Relaxed structures: F-43m CdS(110) on I4/mmm KrF2(112)

1 cell of CdS(110) on 1 of KrF2(112), with [1-10] along [11-1]; the film is strained by +3.9% and −3.2% in the plane and +0.2% along its normal. The learned potential PET-MAD placed the film on the substrate, for up to three pairs of terminations. DFT then relaxed up to 6 Å on each side of the interface, with the rest of the substrate held and the rest of the film rigid, and the same atoms of each slab alone.

The interface (11 Cd, 18 F, 9 Kr and 11 S atoms), relaxed in r2SCAN+rVV10:
49
Lattice="4.3079 0 0 0 5.6766 0 0 0 56" pbc="T T F"
F 3.311 0.076 6.742
Kr 1.926 0.078 8.028
F 1.137 2.919 9.092
F 0.528 0.074 9.331
Kr 4.082 2.903 10.441
F 2.843 0.055 11.266
F 2.732 2.885 11.776
Kr 1.549 0.028 12.668
F 0.708 2.838 13.678
F 0.261 0 14.069
Kr 3.573 2.838 14.941
F 2.578 0 15.813
F 2.131 2.838 16.204
Kr 1.136 0 17.076
F 0.14 2.838 17.948
F 4.001 0 18.339
Kr 3.006 2.838 19.211
F 2.01 0 20.083
F 1.564 2.838 20.474
Kr 0.605 0.009 21.372
F 3.847 2.852 22.217
F 3.527 0.017 22.679
Kr 2.376 2.863 23.486
F 0.8 2.879 24.767
Kr 2.14 0.027 25.625
F 3.015 2.826 26.651
Cd 0.841 2.899 27.057
F 0.26 4.795 28.009
S 1.533 1.533 29.185
Cd 3.657 5.325 29.853
S 1.742 3.269 30.358
S 3.774 0.418 32.308
Cd 1.623 1.806 32.437
S 1.597 3.323 34.444
Cd 3.751 4.694 34.445
S 3.751 0.485 36.521
Cd 1.597 1.856 36.522
S 1.597 3.323 38.598
Cd 3.751 4.694 38.599
S 3.751 0.485 40.674
Cd 1.597 1.856 40.676
S 1.597 3.323 42.751
Cd 3.751 4.694 42.753
Cd 1.599 1.818 44.779
S 3.752 0.449 44.853
S 1.598 3.307 46.851
Cd 3.753 4.668 46.991
Cd 1.6 1.421 48.496
S 3.754 0.363 49.096

The slab of I4/mmm KrF2(112) alone (18 F and 9 Kr atoms), relaxed in r2SCAN+rVV10:
27
Lattice="4.3079 0 0 0 5.6766 0 0 0 34.56" pbc="T T F"
F 3.311 0.076 6.945
Kr 1.926 0.078 8.231
F 1.137 2.919 9.295
F 0.528 0.074 9.533
Kr 4.082 2.903 10.644
F 2.843 0.055 11.469
F 2.732 2.885 11.979
Kr 1.549 0.028 12.871
F 0.708 2.838 13.881
F 0.261 0 14.272
Kr 3.573 2.838 15.144
F 2.578 0 16.016
F 2.131 2.838 16.407
Kr 1.136 0 17.279
F 0.14 2.838 18.151
F 4.001 0 18.542
Kr 3.006 2.838 19.414
F 2.01 0 20.286
F 1.564 2.838 20.677
Kr 0.654 5.661 21.625
F 3.904 2.808 22.516
F 3.611 5.647 22.963
Kr 2.501 2.797 23.8
F 1.732 5.629 24.871
F 1.1 2.785 25.087
Kr 0.323 5.61 26.162
F 3.236 5.587 27.435

The strained slab of F-43m CdS(110) alone (11 Cd and 11 S atoms), relaxed in r2SCAN+rVV10:
22
Lattice="4.3079 0 0 0 5.6766 0 0 0 34.56" pbc="T T F"
S 4.061 0.414 6.782
Cd 1.907 1.473 7.38
Cd 4.059 4.72 8.888
S 1.905 3.356 9.027
S 4.059 0.498 11.027
Cd 1.905 1.867 11.1
S 1.903 3.375 13.126
Cd 4.058 4.746 13.127
S 4.057 0.536 15.203
Cd 1.904 1.908 15.204
S 1.903 3.375 17.28
Cd 4.058 4.746 17.281
S 4.057 0.536 19.357
Cd 1.904 1.908 19.358
S 1.903 3.375 21.433
Cd 4.058 4.746 21.435
S 4.059 0.5 23.535
Cd 1.905 1.869 23.461
S 1.905 3.359 25.533
Cd 4.059 4.72 25.673
Cd 1.907 1.473 27.178
S 4.061 0.414 27.778
